Relaxed crystal structures

EuPdSb (Pnma), relaxed in r2SCAN:
{"group": "Pnma", "cell": {"a": 7.625, "b": 4.702, "c": 7.955}, "sites": [["Sb", "4c", 0.198, 0.25, 0.0928], ["Eu", "4c", 0.007, 0.25, 0.7032], ["Pd", "4c", 0.3144, 0.25, 0.4198]]}

EuIrGa (Pnma), relaxed in r2SCAN:
{"group": "Pnma", "cell": {"a": 7.238, "b": 4.369, "c": 7.601}, "sites": [["Ga", "4c", 0.1651, 0.25, 0.0806], ["Eu", "4c", 0.0125, 0.25, 0.6873], ["Ir", "4c", 0.3017, 0.25, 0.3992]]}

EuIrSi (Pnma), relaxed in r2SCAN:
{"group": "Pnma", "cell": {"a": 7.332, "b": 4.364, "c": 6.97}, "sites": [["Si", "4c", 0.1855, 0.25, 0.1106], ["Eu", "4c", 0.0061, 0.25, 0.6664], ["Ir", "4c", 0.3557, 0.25, 0.4233]]}

EuNiGa (Pnma), relaxed in r2SCAN:
{"group": "Pnma", "cell": {"a": 7.323, "b": 4.504, "c": 6.901}, "sites": [["Ga", "4c", 0.1813, 0.25, 0.1017], ["Eu", "4c", 0.0203, 0.25, 0.6842], ["Ni", "4c", 0.3444, 0.25, 0.42]]}

EuIrSb (Pnma), relaxed in r2SCAN:
{"group": "Pnma", "cell": {"a": 7.462, "b": 4.632, "c": 7.788}, "sites": [["Sb", "4c", 0.1747, 0.25, 0.0848], ["Eu", "4c", 0.0169, 0.25, 0.6901], ["Ir", "4c", 0.3038, 0.25, 0.4066]]}

EuCuSi (Pnma), relaxed in r2SCAN:
{"group": "Pnma", "cell": {"a": 7.338, "b": 4.337, "c": 7.207}, "sites": [["Cu", "4c", 0.1775, 0.25, 0.0807], ["Eu", "4c", -0.0072, 0.25, 0.6955], ["Si", "4c", 0.3102, 0.25, 0.4073]]}
